Relaxed surfaces of Pd2TlPb3 (Fmm2)

Miller indices refer to the conventional cell with roughly a = 5.9 Å, b = 9.8 Å, c = 9.8 Å. A slab's termination, or an adsorbate's site, needn't be the most stable one. Unless it was free, the lattice is the bulk crystal's, which may come from another functional.

A (010) slab (12 Pb, 8 Pd and 4 Tl atoms), relaxed in RPBE:
24
Lattice="5.8024 0 0 -0.4012 10.2712 0 0 0 24.4877" pbc="T T F"
Tl 4.667 9.98 7.299
Pb 1.793 8.079 7.537
Pb 4.782 6.395 8.707
Pb 2.118 1.256 8.819
Pd 1.951 6.334 9.839
Pd 5.039 1.341 9.895
Pd 0.369 8.979 9.919
Pd 3.471 3.845 9.953
Pb 0.565 3.872 10.533
Pb 3.305 8.969 10.566
Pb 0.853 0.517 12.244
Tl 3.541 2.116 12.244
Pb 3.526 5.632 12.244
Tl 0.441 7.202 12.244
Pb 3.305 8.969 13.921
Pb 0.565 3.872 13.954
Pd 3.471 3.845 14.534
Pd 5.039 1.341 14.592
Pd 1.951 6.334 14.649
Pd 0.369 8.979 14.569
Pb 2.118 1.256 15.668
Pb 4.782 6.395 15.781
Pb 1.793 8.079 16.951
Tl 4.667 9.98 17.189

A (010) slab with OH added as an adsorbate (1 H, 1 O, 12 Pb, 8 Pd and 4 Tl atoms), relaxed in RPBE with the first 14 atoms held:
26
Lattice="5.8024 0 0 -0.4012 10.2712 0 0 0 24.4877" pbc="T T F"
Tl 4.667 9.98 6.049
Pb 1.793 8.079 6.287
Pb 4.782 6.395 7.457
Pb 2.118 1.256 7.569
Pd 5.039 1.341 8.645
Pd 1.951 6.334 8.589
Pd 3.471 3.845 8.703
Pd 0.369 8.979 8.669
Pb 0.565 3.872 9.283
Pb 3.305 8.969 9.316
Pb 0.853 0.517 10.994
Tl 3.541 2.116 10.994
Pb 3.526 5.632 10.994
Tl 0.441 7.202 10.994
Pb 3.296 8.994 12.638
Pb 0.597 3.844 12.652
Pd 5.048 1.313 13.324
Pd 3.456 3.833 13.313
Pd 1.942 6.379 13.443
Pd 0.382 8.978 13.603
Pb 2.195 1.345 14.39
Pb 4.848 6.345 14.384
Pb 1.782 7.905 15.883
Tl 4.706 10.205 15.974
O -0.14 6.701 16.674
H 0.116 5.882 17.134

A (010) slab with OH added as an adsorbate (1 H, 1 O, 12 Pb, 8 Pd and 4 Tl atoms), relaxed in RPBE with the first 14 atoms held:
26
Lattice="5.8024 0 0 -0.4012 10.2712 0 0 0 24.4877" pbc="T T F"
Tl 4.667 9.98 6.049
Pb 1.793 8.079 6.287
Pb 4.782 6.395 7.457
Pb 2.118 1.256 7.569
Pd 5.039 1.341 8.645
Pd 1.951 6.334 8.589
Pd 3.471 3.845 8.703
Pd 0.369 8.979 8.669
Pb 0.565 3.872 9.283
Pb 3.305 8.969 9.316
Pb 0.853 0.517 10.994
Tl 3.541 2.116 10.994
Pb 3.526 5.632 10.994
Tl 0.441 7.202 10.994
Pb 3.312 9.015 12.63
Pb 0.594 3.843 12.655
Pd 3.451 3.834 13.314
Pd 5.041 1.315 13.372
Pd 0.411 9.031 13.393
Pd 1.913 6.393 13.529
Pb 4.784 6.398 14.332
Pb 2.153 1.317 14.425
Pb 1.677 8.118 15.814
Tl 5.073 0.224 16.207
O 5.136 7.779 16.509
H 5.072 7.39 17.4

A (010) slab with OH added as an adsorbate (1 H, 1 O, 12 Pb, 8 Pd and 4 Tl atoms), relaxed in RPBE with the first 14 atoms held:
26
Lattice="5.8024 0 0 -0.4012 10.2712 0 0 0 24.4877" pbc="T T F"
Tl 4.667 9.98 6.049
Pb 1.793 8.079 6.287
Pb 4.782 6.395 7.457
Pb 2.118 1.256 7.569
Pd 5.039 1.341 8.645
Pd 1.951 6.334 8.589
Pd 3.471 3.845 8.703
Pd 0.369 8.979 8.669
Pb 0.565 3.872 9.283
Pb 3.305 8.969 9.316
Pb 0.853 0.517 10.994
Tl 3.541 2.116 10.994
Pb 3.526 5.632 10.994
Tl 0.441 7.202 10.994
Pb 0.589 3.853 12.651
Pb 3.364 9.008 12.658
Pd 3.444 3.83 13.312
Pd 5.052 1.327 13.367
Pd 0.502 9.093 13.403
Pd 1.901 6.387 13.484
Pb 2.182 1.338 14.429
Pb 4.675 6.367 14.357
Pb 1.6 7.987 15.828
Tl 5.113 0.339 16.226
O 4.033 8.031 16.368
H 4.086 7.724 17.29

A (010) slab with O2H added as an adsorbate (1 H, 2 O, 12 Pb, 8 Pd and 4 Tl atoms), relaxed in RPBE with the first 14 atoms held:
27
Lattice="5.8024 0 0 -0.4012 10.2712 0 0 0 24.4877" pbc="T T F"
Tl 4.667 9.98 6.049
Pb 1.793 8.079 6.287
Pb 4.782 6.395 7.457
Pb 2.118 1.256 7.569
Pd 5.039 1.341 8.645
Pd 1.951 6.334 8.589
Pd 3.471 3.845 8.703
Pd 0.369 8.979 8.669
Pb 0.565 3.872 9.283
Pb 3.305 8.969 9.316
Pb 0.853 0.517 10.994
Tl 3.541 2.116 10.994
Pb 3.526 5.632 10.994
Tl 0.441 7.202 10.994
Pb 3.286 9 12.633
Pb 0.592 3.841 12.654
Pd 5.049 1.313 13.326
Pd 3.454 3.83 13.309
Pd 1.942 6.378 13.451
Pd 0.361 8.979 13.575
Pb 2.191 1.341 14.392
Pb 4.837 6.349 14.363
Pb 1.815 7.972 15.846
Tl 4.715 10.235 16.015
O 5.48 7.126 16.639
O -0.093 6.113 17.712
H 5.061 6.427 18.37

A (001) slab with O2H added as an adsorbate (1 H, 2 O, 6 Pb, 4 Pd and 2 Tl atoms), relaxed in RPBE with the first 6 atoms held:
15
Lattice="5.8599 0 0 -2.7886 5.1539 0 0 0 22.7463" pbc="T T F"
Pb 0 0 6.041
Pd 2.93 0 6.983
Pd -1.394 2.577 6.983
Tl 1.536 2.577 7.145
Pb 4.45 0.84 9.32
Pb -1.379 4.314 9.32
Pb 1.539 2.585 10.807
Pd -1.374 2.583 11.602
Pd 2.878 0.035 11.993
Tl 3.054 5.148 12.667
Pb 3.017 1.885 14.225
Pb 0.116 3.27 14.182
O -0.343 5.145 15.655
O 0.299 5.091 16.989
H -0.497 5.106 17.554

A (001) slab with O2H added as an adsorbate (1 H, 2 O, 6 Pb, 4 Pd and 2 Tl atoms), relaxed in RPBE with the first 6 atoms held:
15
Lattice="5.8599 0 0 -2.7886 5.1539 0 0 0 22.7463" pbc="T T F"
Pb 2.944 1.737 6.108
Pb 0.127 3.416 6.108
Tl 0 0 7.488
Pd 2.93 0 8.447
Pd -1.394 2.577 8.447
Pb 1.536 2.577 9.32
Pb 4.486 0.835 10.843
Pb -1.435 4.311 10.858
Tl 1.616 2.545 12.869
Pd 2.94 0.001 13.125
Pd -1.296 2.572 13.166
Pb 5.655 0.073 14.39
O -0.537 2.047 15.565
O 0.701 2.612 16.164
H 0.296 3.248 16.784

A (001) slab with O2H added as an adsorbate (1 H, 2 O, 6 Pb, 4 Pd and 2 Tl atoms), relaxed in RPBE with the first 6 atoms held:
15
Lattice="5.8599 0 0 -2.7886 5.1539 0 0 0 22.7463" pbc="T T F"
Pb 2.944 1.737 6.108
Pb 0.127 3.416 6.108
Tl 0 0 7.488
Pd 2.93 0 8.447
Pd -1.394 2.577 8.447
Pb 1.536 2.577 9.32
Pb 4.492 0.804 10.831
Pb -1.424 4.333 10.836
Tl 1.469 2.504 13.047
Pd 4.415 2.609 13.107
Pd 0.185 5.142 13.107
Pb 3.036 5.004 14.393
O 2.171 3.295 15.685
H 0.484 3.502 16.577
O 1.339 3.956 16.704
